Relaxed surfaces of ZnPS3 (C2/m)

Miller indices refer to the conventional cell with roughly a = 6.0 Å, b = 10.3 Å, c = 6.7 Å, beta = 107.1°. A slab's termination, or an adsorbate's site, needn't be the most stable one. Unless it was free, the lattice is the bulk crystal's, which may come from another functional.

A (001) slab (4 P, 12 S and 4 Zn atoms), relaxed in r2SCAN+rVV10:
20
Lattice="5.9624 0 0 -2.9812 5.1627 0 0 0 23.6148" pbc="T T F"
S 1.972 0 6.977
S -0.981 1.704 6.972
S 2.001 3.459 6.972
P 0.003 0 7.477
Zn 2.981 1.727 8.569
Zn 0 3.436 8.569
P 0.003 0 9.669
S 3.992 0 10.16
S 0.984 1.707 10.168
S 3.966 3.456 10.168
S 3.002 1.707 13.447
S 0.021 3.456 13.447
S 5.957 0 13.455
P 3.984 0 13.945
Zn 1.006 1.727 15.046
Zn -1.975 3.436 15.046
P 3.984 0 16.138
S 2.015 0 16.638
S 4.968 1.704 16.642
S 1.986 3.459 16.642

A (011) slab (8 P, 24 S and 8 Zn atoms), relaxed in r2SCAN+rVV10:
40
Lattice="5.9624 0 0 -1.9756 12.1707 0 0 0 26.6995" pbc="T T F"
S 4.618 0.682 6.998
S -0.358 11.229 7.531
P 3.746 11.636 8.174
Zn 2.837 0.887 8.509
S 2.768 9.937 8.807
S 1.153 2.211 9.523
S -0.004 8.395 9.717
P 0.066 0.599 10.037
Zn 1.094 10.685 10.377
S 2.939 6.938 10.603
S 4.114 0.927 10.651
P 0.973 7.206 11.045
Zn 3.965 9.217 10.956
S -0.96 11.49 11.349
S -0.004 5.494 11.522
S 3.002 4.048 12.464
S 2.043 10.045 12.506
Zn 3.992 6.349 12.894
P 0.998 8.343 12.925
S -0.966 8.638 13.326
S -0.004 2.563 13.374
P 3.994 2.859 13.775
Zn 1 4.852 13.805
S 2.95 1.156 14.194
S 1.991 7.153 14.235
S 4.997 5.707 15.177
S 3.977 11.882 15.35
Zn 1.027 1.985 15.743
P 4.019 3.995 15.655
S 0.879 10.275 16.049
S 2.054 4.264 16.097
Zn 3.898 0.517 16.323
P -1.036 10.603 16.663
S 4.996 2.807 16.982
S 3.839 8.99 17.177
S 2.224 1.265 17.893
Zn 2.155 10.315 18.191
P -0.729 11.736 18.526
S 3.375 12.143 19.168
S 0.375 10.52 19.701

A (11-2) slab (8 P, 24 S and 8 Zn atoms), relaxed in r2SCAN+rVV10:
40
Lattice="5.9616 0 0 -0.9864 10.7585 0 0 0 27.8456" pbc="T T F"
S 4.614 7.775 6.996
S 1.617 9.345 7.659
P -0.241 8.888 8.266
Zn 2.837 7.442 8.485
S 4.743 10.524 9.049
S 1.15 6.035 9.377
P 0.064 7.598 10.025
S 2.966 1.224 10.079
S 4.116 7.214 10.621
Zn 3.091 9.621 10.558
S -0.055 2.605 11.084
Zn 0.976 0.307 11.249
S 1.018 8.762 11.44
P 3.941 2.296 11.502
S 2.962 3.961 12.121
S 4.024 10.107 12.728
S 0.009 5.337 13.163
P 3.961 1.009 13.279
Zn 0.997 2.995 13.411
S 2.002 0.676 13.66
S 2.957 6.752 14.186
Zn 3.962 4.434 14.435
P 0.998 6.42 14.566
S 4.95 2.092 14.683
S -0.051 8.08 15.117
S 1.997 3.468 15.725
P 1.018 5.133 16.344
S 2.954 9.425 16.405
Zn 3.983 7.122 16.597
S 5.014 4.824 16.762
S 0.843 0.215 17.224
Zn 0.882 8.566 17.288
S 1.993 6.204 17.766
P 3.909 10.589 17.821
S 3.808 1.394 18.469
S 5.191 7.663 18.796
Zn 1.136 10.745 19.36
P 4.214 9.299 19.579
S 2.356 8.842 20.187
S -0.641 10.412 20.85

A (111) slab (8 P, 24 S and 8 Zn atoms), relaxed in r2SCAN+rVV10:
40
Lattice="5.9616 0 0 1.9921 9.4216 0 0 0 29.2386" pbc="T T F"
S 1.339 0.22 6.982
S 6.324 8.162 7.826
Zn 3.111 0.728 8.433
P 2.225 8.68 8.371
S 4.812 2.218 9.151
S 3.196 7.133 9.323
P 5.896 0.735 9.977
S 1.844 1.181 10.524
S 5.977 5.796 10.514
Zn 4.885 8.175 10.696
S 6.927 9.164 11.51
Zn 1.999 6.863 11.586
S 3.024 4.558 11.67
P 4.993 4.897 12.048
S 5.964 3.312 12.863
S 3.936 7.965 12.913
P 4.977 6.379 13.669
S 2.988 2.062 14.05
Zn 1.994 4.412 14.012
S 6.937 6.748 14.013
S 5.992 0.793 15.225
Zn 4.973 3.129 15.227
S 3.979 5.479 15.189
P 1.99 1.162 15.569
S 5.023 8.998 16.326
S 1.003 4.229 16.375
P 1.975 2.644 17.191
S 3.944 2.983 17.568
Zn 4.969 0.678 17.653
S 2.032 7.799 17.728
Zn 4.075 8.788 18.543
S 0.99 1.746 18.724
S 5.123 6.36 18.714
P 7.033 6.806 19.262
S 3.771 0.408 19.915
S 2.155 5.323 20.088
Zn 3.856 6.814 20.805
P 6.735 8.282 20.867
S 2.635 8.801 21.413
S 5.628 7.321 22.256

A (001) slab (6 P, 18 S and 6 Zn atoms), relaxed in r2SCAN+rVV10 with the first 10 atoms held:
30
Lattice="5.9624 0 0 -2.9812 5.1627 0 0 0 30.0577" pbc="T T F"
S 0.01 0 13.424
S 2.997 1.718 13.413
S 0.015 3.445 13.413
P 3.985 0 13.923
Zn 1.006 1.73 15.029
Zn -1.976 3.432 15.029
P 3.988 0 16.135
S 2.002 0 16.633
S -0.985 1.718 16.645
S 1.996 3.445 16.645
S 1.972 0 6.977
S -0.981 1.704 6.972
S 2.001 3.459 6.972
P 0.003 0 7.477
Zn 2.981 1.727 8.569
Zn 0 3.436 8.569
P 0.003 0 9.669
S 3.992 0 10.16
S 0.984 1.707 10.168
S 3.966 3.456 10.168
S 3.982 0 19.898
S 1.027 1.707 19.89
S -1.954 3.456 19.89
P 2.008 0 20.388
Zn -0.97 1.727 21.489
Zn 2.012 3.436 21.489
P 2.008 0 22.581
S 0.04 0 23.081
S 2.992 1.704 23.085
S 0.011 3.459 23.085
